Relaxed structures from a DFT study of these cases:
- MoO2Cl2 adsorbed on a full inhibitor layer of acetic acid (bound by AcOH → C2H3O2* + ½ H2; 5.6 per nm²) on bare TiN(100)
- the reaction [C2H3O2]* + MoO2Cl2 → Cl* + [C2H3O2]MoO2Cl* at a full inhibitor layer of acetic acid (bound by AcOH → C2H3O2* + ½ H2; 5.6 per nm²) on bare TiN(100)
- MoO2Cl2 adsorbed on a full inhibitor layer of acetic acid (bound by AcOH → C2H3O2* + ½ H2; 5.6 per nm²), less one molecule per cell, on bare TiN(100)
- the reaction MoO2Cl2 → MoO2Cl* + Cl* at a full inhibitor layer of acetic acid (bound by AcOH → C2H3O2* + ½ H2; 5.6 per nm²), less one molecule per cell, on bare TiN(100)
- the reaction [C2H3O2]* + MoO2Cl2 → Cl* + [C2H3O2]MoO2Cl* at a full inhibitor layer of acetic acid (bound by AcOH → C2H3O2* + ½ H2; 5.6 per nm²), less one molecule per cell, on bare TiN(100)

They can include metastable forms and reference structures, such as a clean host or a free molecule. Learned potentials proposed many of the starting structures, and made any amorphous part.

A slab (C20Cl2H30MoN80O22Ti80), relaxed in r2SCAN+rVV10 with the first 80 atoms held:
235
Lattice="13.3585 0 0 0 13.3585 0 0 0 27.5" pbc="T T F"
N 0 0 6
N 6.679 0 6
Ti 4.676 0.668 6
Ti 11.355 0.668 6
N 2.672 1.336 6
N 9.351 1.336 6
Ti 0.668 2.004 6
Ti 7.347 2.004 6
N 5.343 2.672 6
N 12.023 2.672 6
Ti 3.34 3.34 6
Ti 10.019 3.34 6
N 1.336 4.008 6
N 8.015 4.008 6
Ti 6.011 4.676 6
Ti 12.691 4.676 6
N 4.008 5.343 6
N 10.687 5.343 6
Ti 2.004 6.011 6
Ti 8.683 6.011 6
N 0 6.679 6
N 6.679 6.679 6
Ti 4.676 7.347 6
Ti 11.355 7.347 6
N 2.672 8.015 6
N 9.351 8.015 6
Ti 0.668 8.683 6
Ti 7.347 8.683 6
N 5.343 9.351 6
N 12.023 9.351 6
Ti 3.34 10.019 6
Ti 10.019 10.019 6
N 1.336 10.687 6
N 8.015 10.687 6
Ti 6.011 11.355 6
Ti 12.691 11.355 6
N 4.008 12.023 6
N 10.687 12.023 6
Ti 2.004 12.691 6
Ti 8.683 12.691 6
Ti 0 0 8.112
Ti 6.679 0 8.112
N 4.676 0.668 8.112
N 11.355 0.668 8.112
Ti 2.672 1.336 8.112
Ti 9.351 1.336 8.112
N 0.668 2.004 8.112
N 7.347 2.004 8.112
Ti 5.343 2.672 8.112
Ti 12.023 2.672 8.112
N 3.34 3.34 8.112
N 10.019 3.34 8.112
Ti 1.336 4.008 8.112
Ti 8.015 4.008 8.112
N 6.011 4.676 8.112
N 12.691 4.676 8.112
Ti 4.008 5.343 8.112
Ti 10.687 5.343 8.112
N 2.004 6.011 8.112
N 8.683 6.011 8.112
Ti 0 6.679 8.112
Ti 6.679 6.679 8.112
N 4.676 7.347 8.112
N 11.355 7.347 8.112
Ti 2.672 8.015 8.112
Ti 9.351 8.015 8.112
N 0.668 8.683 8.112
N 7.347 8.683 8.112
Ti 5.343 9.351 8.112
Ti 12.023 9.351 8.112
N 3.34 10.019 8.112
N 10.019 10.019 8.112
Ti 1.336 10.687 8.112
Ti 8.015 10.687 8.112
N 6.011 11.355 8.112
N 12.691 11.355 8.112
Ti 4.008 12.023 8.112
Ti 10.687 12.023 8.112
N 2.004 12.691 8.112
N 8.683 12.691 8.112
Ti 4.669 0.671 10.225
Ti 11.354 0.663 10.225
Ti 0.66 2.001 10.229
Ti 7.356 1.993 10.215
N 5.346 2.67 10.244
Ti 3.337 3.344 10.214
Ti 10.019 3.342 10.227
Ti 6.012 4.675 10.204
Ti 12.69 4.677 10.235
N 4.008 5.348 10.247
Ti 2 6.011 10.219
Ti 8.682 6.006 10.222
Ti 11.364 7.347 10.224
Ti 4.669 7.361 10.218
Ti 0.671 8.689 10.231
Ti 7.349 8.678 10.223
Ti 3.344 10.027 10.247
Ti 10.015 10.012 10.222
Ti 6.009 11.355 10.226
Ti 12.698 11.361 10.233
Ti 2.01 12.697 10.24
Ti 8.688 12.684 10.231
N 6.679 13.356 10.249
N 0.004 0 10.263
N 2.669 1.342 10.258
N 9.355 1.331 10.26
N 12.02 2.673 10.26
N 1.332 4.007 10.258
N 8.015 4.003 10.25
N 10.688 5.344 10.258
N 0.002 6.68 10.261
N 6.676 6.679 10.25
N 2.67 8.02 10.259
N 9.353 8.008 10.256
N 5.345 9.355 10.259
N 12.024 9.354 10.257
N 1.343 10.692 10.255
N 8.014 10.685 10.256
N 4.008 12.027 10.276
N 10.688 12.017 10.259
N 6.011 4.675 12.231
N 11.35 0.643 12.275
N 4.66 0.698 12.295
N 0.645 2.007 12.289
N 7.362 1.976 12.276
Ti 5.348 2.673 12.344
N 3.372 3.366 12.27
N 9.999 3.365 12.281
Ti 4.015 5.339 12.349
N 2.016 5.983 12.272
N 8.65 5.992 12.293
N 4.661 7.373 12.278
N 11.38 7.358 12.291
N 7.361 8.643 12.277
N 0.66 8.702 12.286
N 9.991 9.997 12.273
Ti 1.359 10.695 12.343
N 6.004 11.358 12.265
N 12.706 11.361 12.285
N 2.023 12.711 12.347
Ti 0.009 -0.001 12.397
Ti 6.679 0.004 12.352
Ti 9.357 1.313 12.38
Ti 2.675 1.356 12.377
Ti 12.013 2.672 12.37
Ti 1.331 4.011 12.38
Ti 8.004 4 12.356
N 12.692 4.677 12.356
Ti 10.684 5.349 12.369
Ti 0.008 6.686 12.387
Ti 6.668 6.668 12.357
Ti 2.675 8.014 12.378
Ti 9.344 7.991 12.366
Ti 5.337 9.363 12.382
Ti 12.024 9.359 12.371
N 3.361 10.021 12.359
Ti 8.013 10.681 12.367
Ti 10.69 12.009 12.377
Ti 4.018 12.054 12.369
N 8.686 12.682 12.357
O 6.389 13.229 14.31
O 13.268 0.063 14.365
O 9.652 1.57 14.388
O 2.629 1.769 14.352
O 11.642 2.609 14.373
O 5.666 2.809 14.35
O 1.563 3.739 14.377
O 7.672 3.818 14.378
O 4.313 5.52 14.356
O 10.518 5.665 14.379
O 6.312 6.539 14.377
O 0.337 6.855 14.384
O 2.396 7.741 14.358
O 9.499 7.668 14.39
O 5.739 9.429 14.376
O 11.771 9.622 14.362
O 7.75 10.42 14.372
O 10.794 11.642 14.384
O 4.399 12.282 14.718
Cl 1.381 10.565 14.8
C 10.564 2.26 14.935
C 2.188 2.792 14.947
C 6.686 3.262 14.945
C 5.255 6.131 14.942
C 6.823 9.763 14.937
C 10.059 6.687 14.964
C 1.375 7.301 14.961
C 11.215 10.594 14.955
C 5.564 12.674 15.086
C 0.241 0.02 15.575
O 1.422 13.205 15.971
H 11.552 0.105 16.182
H 9.58 3.555 16.231
C 10.313 2.751 16.327
H 7.41 8.282 16.266
C 7.046 9.31 16.344
C 2.447 2.917 16.415
C 6.734 3.099 16.435
C 5.078 6.421 16.4
C 11.043 10.468 16.436
H 7.182 12.397 16.392
H 3.272 3.625 16.528
C 10.241 6.759 16.451
C 1.414 7.284 16.456
H 4.604 7.406 16.468
C 6.102 12.503 16.479
C 12.541 0.235 16.614
H 7.32 2.2 16.642
H 11.192 7.268 16.629
H 10.421 9.592 16.627
Mo 2.809 11.711 16.582
O 3.807 10.344 16.712
H 2.727 1.958 16.846
H 5.734 2.959 16.841
H 11.222 3.148 16.771
H 1.866 6.337 16.765
H 2.025 8.105 16.827
H 7.804 9.917 16.833
H 9.879 1.967 16.946
H 1.577 3.342 16.915
H 7.236 3.944 16.904
H 4.42 5.691 16.865
H 10.306 5.763 16.882
H 6.036 6.466 16.914
H 0.407 7.331 16.865
H 9.449 7.34 16.919
H 6.11 9.31 16.898
H 12.017 10.296 16.901
H 10.572 11.352 16.856
H 5.881 0.049 17.046
H 12.648 1.253 16.994
H 5.659 11.666 17.006
H 12.708 12.913 17.448
O 3.6 12.967 17.396
Cl 1.271 11.041 18.19

A slab (C18Cl2H27MoN80O20Ti80), relaxed in r2SCAN+rVV10 with the first 80 atoms held:
228
Lattice="13.3585 0 0 0 13.3585 0 0 0 25" pbc="T T F"
N 0 0 6
N 6.679 0 6
Ti 4.676 0.668 6
Ti 11.355 0.668 6
N 2.672 1.336 6
N 9.351 1.336 6
Ti 0.668 2.004 6
Ti 7.347 2.004 6
N 5.343 2.672 6
N 12.023 2.672 6
Ti 3.34 3.34 6
Ti 10.019 3.34 6
N 1.336 4.008 6
N 8.015 4.008 6
Ti 6.011 4.676 6
Ti 12.691 4.676 6
N 4.008 5.343 6
N 10.687 5.343 6
Ti 2.004 6.011 6
Ti 8.683 6.011 6
N 0 6.679 6
N 6.679 6.679 6
Ti 4.676 7.347 6
Ti 11.355 7.347 6
N 2.672 8.015 6
N 9.351 8.015 6
Ti 0.668 8.683 6
Ti 7.347 8.683 6
N 5.343 9.351 6
N 12.023 9.351 6
Ti 3.34 10.019 6
Ti 10.019 10.019 6
N 1.336 10.687 6
N 8.015 10.687 6
Ti 6.011 11.355 6
Ti 12.691 11.355 6
N 4.008 12.023 6
N 10.687 12.023 6
Ti 2.004 12.691 6
Ti 8.683 12.691 6
Ti 0 0 8.112
Ti 6.679 0 8.112
N 4.676 0.668 8.112
N 11.355 0.668 8.112
Ti 2.672 1.336 8.112
Ti 9.351 1.336 8.112
N 0.668 2.004 8.112
N 7.347 2.004 8.112
Ti 5.343 2.672 8.112
Ti 12.023 2.672 8.112
N 3.34 3.34 8.112
N 10.019 3.34 8.112
Ti 1.336 4.008 8.112
Ti 8.015 4.008 8.112
N 6.011 4.676 8.112
N 12.691 4.676 8.112
Ti 4.008 5.343 8.112
Ti 10.687 5.343 8.112
N 2.004 6.011 8.112
N 8.683 6.011 8.112
Ti 0 6.679 8.112
Ti 6.679 6.679 8.112
N 4.676 7.347 8.112
N 11.355 7.347 8.112
Ti 2.672 8.015 8.112
Ti 9.351 8.015 8.112
N 0.668 8.683 8.112
N 7.347 8.683 8.112
Ti 5.343 9.351 8.112
Ti 12.023 9.351 8.112
N 3.34 10.019 8.112
N 10.019 10.019 8.112
Ti 1.336 10.687 8.112
Ti 8.015 10.687 8.112
N 6.011 11.355 8.112
N 12.691 11.355 8.112
Ti 4.008 12.023 8.112
Ti 10.687 12.023 8.112
N 2.004 12.691 8.112
N 8.683 12.691 8.112
Ti 4.676 0.672 10.217
Ti 0.658 2.008 10.228
Ti 7.362 1.994 10.223
N 5.348 2.671 10.244
Ti 3.339 3.347 10.215
Ti 6.014 4.675 10.208
Ti 12.688 4.673 10.245
Ti 2 6.013 10.224
Ti 8.685 5.998 10.225
Ti 11.361 7.341 10.223
Ti 4.666 7.357 10.221
Ti 0.669 8.691 10.223
Ti 7.345 8.674 10.22
Ti 3.341 10.023 10.232
Ti 10.012 10.013 10.218
Ti 6.011 11.353 10.214
Ti 12.688 11.361 10.218
Ti 2.009 12.699 10.22
Ti 8.685 12.689 10.235
N -0.001 0.003 10.261
Ti 11.35 0.671 10.254
N 2.671 1.344 10.252
N 9.355 1.331 10.259
N 12.022 2.672 10.26
Ti 10.025 3.332 10.256
N 1.335 4.01 10.261
N 8.019 4 10.261
N 4.008 5.349 10.25
N 10.688 5.339 10.27
N 0.003 6.68 10.261
N 6.676 6.677 10.251
N 2.668 8.02 10.259
N 9.351 8.006 10.252
N 5.342 9.352 10.255
N 12.021 9.352 10.252
N 1.338 10.693 10.254
N 8.013 10.683 10.253
N 4.008 12.025 10.254
N 10.684 12.021 10.262
N 6.68 13.355 10.254
N 6.009 4.676 12.235
N 6.009 11.352 12.243
N 12.69 11.358 12.244
N 4.666 0.702 12.28
N 0.664 1.994 12.282
N 7.348 1.972 12.278
Ti 5.35 2.672 12.348
N 3.371 3.359 12.283
N 2.019 5.993 12.291
N 8.651 5.989 12.295
N 4.658 7.379 12.282
N 11.379 7.362 12.285
N 7.353 8.645 12.28
N 0.657 8.721 12.288
N 9.988 9.993 12.276
N 2.036 12.714 12.278
N 11.363 0.641 12.354
Ti 9.334 1.302 12.395
Ti 2.678 1.361 12.366
Ti 12.044 2.685 12.389
N 10.01 3.352 12.354
Ti 1.353 4.013 12.381
Ti 8.005 3.995 12.378
N 12.701 4.691 12.358
Ti 4.016 5.348 12.356
Ti 10.683 5.353 12.396
Ti 0.008 6.679 12.38
Ti 6.67 6.669 12.357
Ti 2.664 8.032 12.375
Ti 9.34 8 12.361
Ti 5.34 9.357 12.367
Ti 12.025 9.355 12.359
N 3.342 10.029 12.359
Ti 1.342 10.7 12.367
Ti 8.01 10.675 12.364
Ti 4.01 12.039 12.365
Ti 10.682 12.004 12.383
N 8.671 12.665 12.35
Ti 6.673 13.348 12.366
Ti 0.003 13.351 12.377
O 9.344 1.303 14.44
O 2.528 1.673 14.385
O 12.069 2.646 14.429
O 5.637 2.808 14.352
O 1.545 3.692 14.374
O 7.639 3.821 14.38
O 4.313 5.555 14.367
O 10.517 5.724 14.389
O 6.32 6.562 14.377
O 0.319 6.882 14.379
O 9.477 7.712 14.369
O 2.332 7.879 14.385
O 5.694 9.486 14.383
O 11.835 9.634 14.36
O 7.722 10.452 14.369
O 1.231 11.033 14.363
O 10.801 11.624 14.377
O 4.299 12.261 14.38
O 0.247 13.048 14.377
O 6.326 13.225 14.37
C 5.262 6.163 14.944
C 11.223 10.576 14.947
C 0.861 12.097 14.945
C 1.995 2.666 14.963
C 6.64 3.296 14.952
C 10.013 6.73 14.966
C 1.315 7.398 14.964
C 6.744 9.902 14.953
C 5.284 12.813 14.953
Mo 10.716 1.965 15.325
C 6.637 3.225 16.448
C 5.09 6.465 16.402
C 6.862 9.708 16.436
C 10.944 10.422 16.408
C 1.229 12.247 16.386
H 2.249 12.64 16.395
C 5.195 13.021 16.436
C 1.842 2.62 16.452
C 10.023 6.759 16.463
C 1.297 7.412 16.463
H 4.527 7.402 16.459
H 9.901 10.105 16.492
H 4.65 0.598 16.595
H 7.45 8.799 16.594
H 0.804 2.349 16.667
H 7.189 2.329 16.739
H 5.617 3.149 16.82
H 9.159 6.19 16.813
H 10.911 6.261 16.846
H 1.748 6.479 16.811
H 0.274 7.451 16.829
H 9.948 7.781 16.823
H 1.886 8.245 16.843
H 11.587 9.663 16.848
H 2.498 1.875 16.894
Cl 10.019 3.449 16.921
H 2.021 3.606 16.878
H 7.16 4.076 16.877
H 4.506 5.687 16.891
H 6.051 6.604 16.892
H 5.885 9.576 16.895
H 7.4 10.541 16.886
H 1.237 11.277 16.881
H 11.042 11.378 16.915
H 4.636 12.214 16.906
H 0.57 12.949 16.889
H 6.187 13.122 16.871
Cl 11.467 0.549 16.969

A slab (C18Cl2H27MoN80O20Ti80), relaxed in r2SCAN+rVV10 with the first 80 atoms held:
228
Lattice="13.3585 0 0 0 13.3585 0 0 0 25" pbc="T T F"
N 0 0 6
N 6.679 0 6
Ti 4.676 0.668 6
Ti 11.355 0.668 6
N 2.672 1.336 6
N 9.351 1.336 6
Ti 0.668 2.004 6
Ti 7.347 2.004 6
N 5.343 2.672 6
N 12.023 2.672 6
Ti 3.34 3.34 6
Ti 10.019 3.34 6
N 1.336 4.008 6
N 8.015 4.008 6
Ti 6.011 4.676 6
Ti 12.691 4.676 6
N 4.008 5.343 6
N 10.687 5.343 6
Ti 2.004 6.011 6
Ti 8.683 6.011 6
N 0 6.679 6
N 6.679 6.679 6
Ti 4.676 7.347 6
Ti 11.355 7.347 6
N 2.672 8.015 6
N 9.351 8.015 6
Ti 0.668 8.683 6
Ti 7.347 8.683 6
N 5.343 9.351 6
N 12.023 9.351 6
Ti 3.34 10.019 6
Ti 10.019 10.019 6
N 1.336 10.687 6
N 8.015 10.687 6
Ti 6.011 11.355 6
Ti 12.691 11.355 6
N 4.008 12.023 6
N 10.687 12.023 6
Ti 2.004 12.691 6
Ti 8.683 12.691 6
Ti 0 0 8.112
Ti 6.679 0 8.112
N 4.676 0.668 8.112
N 11.355 0.668 8.112
Ti 2.672 1.336 8.112
Ti 9.351 1.336 8.112
N 0.668 2.004 8.112
N 7.347 2.004 8.112
Ti 5.343 2.672 8.112
Ti 12.023 2.672 8.112
N 3.34 3.34 8.112
N 10.019 3.34 8.112
Ti 1.336 4.008 8.112
Ti 8.015 4.008 8.112
N 6.011 4.676 8.112
N 12.691 4.676 8.112
Ti 4.008 5.343 8.112
Ti 10.687 5.343 8.112
N 2.004 6.011 8.112
N 8.683 6.011 8.112
Ti 0 6.679 8.112
Ti 6.679 6.679 8.112
N 4.676 7.347 8.112
N 11.355 7.347 8.112
Ti 2.672 8.015 8.112
Ti 9.351 8.015 8.112
N 0.668 8.683 8.112
N 7.347 8.683 8.112
Ti 5.343 9.351 8.112
Ti 12.023 9.351 8.112
N 3.34 10.019 8.112
N 10.019 10.019 8.112
Ti 1.336 10.687 8.112
Ti 8.015 10.687 8.112
N 6.011 11.355 8.112
N 12.691 11.355 8.112
Ti 4.008 12.023 8.112
Ti 10.687 12.023 8.112
N 2.004 12.691 8.112
N 8.683 12.691 8.112
Ti 4.675 0.672 10.217
Ti 0.658 2.007 10.229
Ti 7.362 1.994 10.223
N 5.347 2.671 10.243
Ti 3.339 3.346 10.214
Ti 6.014 4.675 10.208
Ti 12.688 4.673 10.242
N 4.008 5.349 10.25
Ti 2.001 6.014 10.224
Ti 8.685 6 10.225
Ti 11.361 7.343 10.225
Ti 4.667 7.357 10.221
Ti 0.667 8.692 10.223
Ti 7.346 8.673 10.221
Ti 3.341 10.023 10.231
Ti 10.013 10.011 10.219
Ti 6.011 11.353 10.214
Ti 12.688 11.361 10.217
Ti 2.008 12.7 10.219
Ti 8.685 12.69 10.234
N -0.001 0.003 10.261
Ti 11.351 0.672 10.252
N 2.671 1.344 10.253
N 9.355 1.331 10.258
N 12.022 2.672 10.259
Ti 10.025 3.332 10.253
N 1.335 4.01 10.259
N 8.019 4 10.26
N 10.688 5.339 10.266
N 0.002 6.681 10.26
N 6.676 6.677 10.251
N 2.668 8.021 10.258
N 9.351 8.006 10.256
N 5.343 9.352 10.256
N 12.02 9.352 10.254
N 1.339 10.693 10.253
N 8.013 10.682 10.253
N 4.008 12.025 10.253
N 10.684 12.021 10.259
N 6.68 13.355 10.254
N 6.009 4.675 12.236
N 6.009 11.353 12.243
N 12.69 11.358 12.245
N 4.665 0.703 12.28
N 0.663 1.993 12.282
N 7.347 1.972 12.277
Ti 5.349 2.672 12.348
N 3.371 3.359 12.283
N 2.018 5.994 12.293
N 8.652 5.988 12.299
N 4.658 7.379 12.283
N 11.38 7.363 12.283
N 7.355 8.643 12.284
N 0.656 8.721 12.288
N 9.989 9.992 12.278
N 2.036 12.714 12.278
N 8.67 12.666 12.349
N 11.363 0.643 12.354
Ti 9.333 1.304 12.393
Ti 2.678 1.363 12.369
Ti 12.043 2.682 12.389
N 10.011 3.351 12.355
Ti 1.352 4.015 12.378
Ti 8.005 3.995 12.379
N 12.703 4.691 12.353
Ti 4.015 5.348 12.356
Ti 10.683 5.346 12.389
Ti 0.008 6.68 12.379
Ti 6.67 6.668 12.361
Ti 2.664 8.03 12.375
Ti 9.34 7.995 12.372
Ti 5.341 9.358 12.369
Ti 12.022 9.36 12.366
N 3.343 10.029 12.358
Ti 1.342 10.698 12.363
Ti 8.012 10.674 12.363
Ti 4.008 12.039 12.365
Ti 10.681 12.009 12.375
Ti 0.005 13.349 12.381
Ti 6.673 13.347 12.368
O 9.333 1.313 14.438
O 2.523 1.68 14.389
O 12.06 2.663 14.43
O 5.632 2.812 14.351
O 1.534 3.696 14.369
O 7.634 3.823 14.376
O 4.309 5.558 14.365
O 10.569 5.718 14.376
O 6.314 6.568 14.377
O 0.307 6.903 14.379
O 9.522 7.702 14.383
O 2.324 7.892 14.387
O 5.695 9.496 14.385
O 11.828 9.657 14.378
O 7.725 10.457 14.367
O 1.238 11.024 14.362
O 10.788 11.645 14.367
O 4.29 12.267 14.377
O 0.253 13.038 14.381
O 6.32 13.226 14.371
C 5.251 6.177 14.941
C 0.87 12.085 14.945
C 1.976 2.67 14.962
C 6.63 3.312 14.95
C 10.148 6.758 14.957
C 1.284 7.456 14.962
C 6.742 9.919 14.955
C 11.204 10.604 14.95
C 5.27 12.827 14.951
Mo 10.696 1.997 15.322
C 1.792 2.609 16.446
C 6.608 3.279 16.447
C 5.068 6.514 16.39
C 10.464 6.919 16.41
H 4.638 7.52 16.416
C 1.17 7.651 16.444
C 6.848 9.75 16.441
C 10.897 10.454 16.406
C 1.229 12.241 16.389
H 2.064 12.946 16.427
C 5.165 13.066 16.427
H 11.337 7.575 16.462
H 10.026 9.797 16.472
H 4.667 0.673 16.555
H 0.849 2.085 16.634
H 0.598 8.571 16.6
H 7.341 8.79 16.62
H 7.115 2.365 16.768
H 5.581 3.257 16.807
H 1.547 11.291 16.812
H 10.657 11.416 16.849
H 2.594 2.044 16.918
Cl 9.977 3.468 16.924
H 1.715 3.61 16.864
H 7.164 4.116 16.861
H 4.373 5.825 16.865
H 10.708 5.962 16.859
H 6.023 6.536 16.91
H 0.622 6.827 16.896
H 9.644 7.407 16.934
H 2.15 7.774 16.899
H 5.864 9.722 16.903
H 11.721 9.972 16.93
H 7.465 10.537 16.872
H 4.554 12.3 16.901
H 0.398 12.674 16.942
H 6.152 13.126 16.88
Cl 11.457 0.568 16.95

A slab (C18Cl2H27MoN80O20Ti80, net moment 1.4 μB), relaxed in r2SCAN+rVV10 with the first 80 atoms held:
228
Lattice="13.3585 0 0 0 13.3585 0 0 0 25" pbc="T T F"
N 0 0 6
N 6.679 0 6
Ti 4.676 0.668 6
Ti 11.355 0.668 6
N 2.672 1.336 6
N 9.351 1.336 6
Ti 0.668 2.004 6
Ti 7.347 2.004 6
N 5.343 2.672 6
N 12.023 2.672 6
Ti 3.34 3.34 6
Ti 10.019 3.34 6
N 1.336 4.008 6
N 8.015 4.008 6
Ti 6.011 4.676 6
Ti 12.691 4.676 6
N 4.008 5.343 6
N 10.687 5.343 6
Ti 2.004 6.011 6
Ti 8.683 6.011 6
N 0 6.679 6
N 6.679 6.679 6
Ti 4.676 7.347 6
Ti 11.355 7.347 6
N 2.672 8.015 6
N 9.351 8.015 6
Ti 0.668 8.683 6
Ti 7.347 8.683 6
N 5.343 9.351 6
N 12.023 9.351 6
Ti 3.34 10.019 6
Ti 10.019 10.019 6
N 1.336 10.687 6
N 8.015 10.687 6
Ti 6.011 11.355 6
Ti 12.691 11.355 6
N 4.008 12.023 6
N 10.687 12.023 6
Ti 2.004 12.691 6
Ti 8.683 12.691 6
Ti 0 0 8.112
Ti 6.679 0 8.112
N 4.676 0.668 8.112
N 11.355 0.668 8.112
Ti 2.672 1.336 8.112
Ti 9.351 1.336 8.112
N 0.668 2.004 8.112
N 7.347 2.004 8.112
Ti 5.343 2.672 8.112
Ti 12.023 2.672 8.112
N 3.34 3.34 8.112
N 10.019 3.34 8.112
Ti 1.336 4.008 8.112
Ti 8.015 4.008 8.112
N 6.011 4.676 8.112
N 12.691 4.676 8.112
Ti 4.008 5.343 8.112
Ti 10.687 5.343 8.112
N 2.004 6.011 8.112
N 8.683 6.011 8.112
Ti 0 6.679 8.112
Ti 6.679 6.679 8.112
N 4.676 7.347 8.112
N 11.355 7.347 8.112
Ti 2.672 8.015 8.112
Ti 9.351 8.015 8.112
N 0.668 8.683 8.112
N 7.347 8.683 8.112
Ti 5.343 9.351 8.112
Ti 12.023 9.351 8.112
N 3.34 10.019 8.112
N 10.019 10.019 8.112
Ti 1.336 10.687 8.112
Ti 8.015 10.687 8.112
N 6.011 11.355 8.112
N 12.691 11.355 8.112
Ti 4.008 12.023 8.112
Ti 10.687 12.023 8.112
N 2.004 12.691 8.112
N 8.683 12.691 8.112
Ti 4.676 0.672 10.216
Ti 11.349 0.673 10.25
Ti 0.657 2.009 10.228
Ti 7.363 1.994 10.222
N 5.348 2.671 10.244
Ti 3.339 3.347 10.214
Ti 6.014 4.675 10.208
Ti 12.688 4.673 10.242
N 4.008 5.349 10.25
Ti 2 6.014 10.224
Ti 8.685 5.999 10.225
Ti 11.361 7.341 10.223
Ti 4.666 7.357 10.221
Ti 0.669 8.692 10.222
Ti 7.345 8.674 10.219
Ti 3.341 10.023 10.231
Ti 10.012 10.012 10.217
Ti 6.011 11.353 10.214
Ti 12.688 11.361 10.218
Ti 2.009 12.699 10.219
Ti 8.685 12.69 10.233
N 13.357 0.003 10.261
N 2.67 1.344 10.252
N 9.355 1.331 10.263
N 12.022 2.673 10.263
Ti 10.026 3.331 10.252
N 1.335 4.01 10.26
N 8.019 3.999 10.261
N 10.688 5.339 10.27
N 0.003 6.68 10.261
N 6.676 6.677 10.25
N 2.668 8.02 10.258
N 9.351 8.006 10.251
N 5.342 9.352 10.255
N 12.021 9.352 10.251
N 1.338 10.694 10.254
N 8.013 10.683 10.253
N 4.008 12.025 10.253
N 10.684 12.021 10.262
N 6.68 13.355 10.253
N 6.009 4.676 12.236
N 6.009 11.352 12.243
N 12.69 11.358 12.244
N 11.362 0.643 12.349
N 4.665 0.702 12.28
N 0.665 1.994 12.28
N 7.347 1.972 12.276
Ti 5.348 2.673 12.348
N 10.012 3.35 12.347
N 3.372 3.359 12.283
N 2.019 5.993 12.292
N 8.652 5.989 12.296
N 4.658 7.379 12.283
N 11.379 7.361 12.286
N 7.353 8.645 12.28
N 0.657 8.72 12.288
N 9.988 9.993 12.277
N 2.035 12.714 12.279
N 8.67 12.663 12.347
Ti 9.337 1.304 12.421
Ti 2.679 1.361 12.367
Ti 12.039 2.683 12.414
Ti 1.353 4.013 12.379
Ti 8.003 3.995 12.377
N 12.702 4.693 12.354
Ti 4.016 5.349 12.356
Ti 10.684 5.356 12.395
Ti 0.009 6.68 12.38
Ti 6.67 6.668 12.357
Ti 2.663 8.033 12.375
Ti 9.34 8 12.36
Ti 5.34 9.357 12.367
Ti 12.025 9.355 12.359
N 3.342 10.029 12.359
Ti 1.342 10.7 12.367
Ti 8.009 10.673 12.364
Ti 4.01 12.038 12.365
Ti 10.681 12 12.381
Ti 0.005 13.35 12.376
Ti 6.673 13.348 12.365
O 9.339 1.311 14.429
O 2.525 1.673 14.384
O 12.06 2.655 14.417
O 5.639 2.808 14.351
O 1.542 3.692 14.373
O 7.64 3.823 14.379
O 4.312 5.555 14.367
O 10.515 5.722 14.39
O 6.32 6.563 14.378
O 0.319 6.881 14.378
O 9.476 7.712 14.369
O 2.332 7.878 14.386
O 5.694 9.487 14.383
O 11.834 9.634 14.359
O 7.722 10.453 14.369
O 1.231 11.034 14.363
O 10.801 11.625 14.376
O 4.299 12.262 14.38
O 0.246 13.048 14.378
O 6.327 13.226 14.369
C 5.26 6.165 14.944
C 11.221 10.576 14.946
C 0.861 12.097 14.944
C 1.985 2.664 14.961
C 6.64 3.299 14.951
C 10.012 6.729 14.966
C 1.316 7.395 14.965
C 6.743 9.904 14.954
C 5.284 12.816 14.952
Mo 10.706 1.981 15.346
C 1.818 2.608 16.448
C 6.632 3.237 16.448
C 5.086 6.474 16.4
C 6.859 9.716 16.437
C 10.939 10.42 16.406
C 1.233 12.248 16.384
H 2.248 12.655 16.39
C 5.194 13.03 16.434
C 10.017 6.758 16.463
C 1.3 7.402 16.463
H 4.534 7.417 16.451
H 9.894 10.109 16.487
H 4.654 0.61 16.588
H 0.799 2.264 16.648
H 7.442 8.805 16.6
H 7.183 2.341 16.746
H 5.611 3.163 16.816
H 9.145 6.198 16.81
H 1.74 6.462 16.806
H 0.277 7.45 16.831
H 9.949 7.782 16.822
H 1.898 8.227 16.847
H 11.577 9.656 16.845
H 2.516 1.905 16.898
H 1.924 3.602 16.879
H 7.154 4.089 16.874
H 4.491 5.704 16.889
H 10.898 6.253 16.85
H 6.046 6.604 16.894
H 5.88 9.592 16.895
H 7.399 10.549 16.884
H 1.256 11.277 16.876
H 11.041 11.374 16.916
H 4.63 12.228 16.907
H 0.568 12.94 16.892
H 6.186 13.127 16.87
Cl 11.476 0.538 16.962
Cl 10.017 3.454 16.962
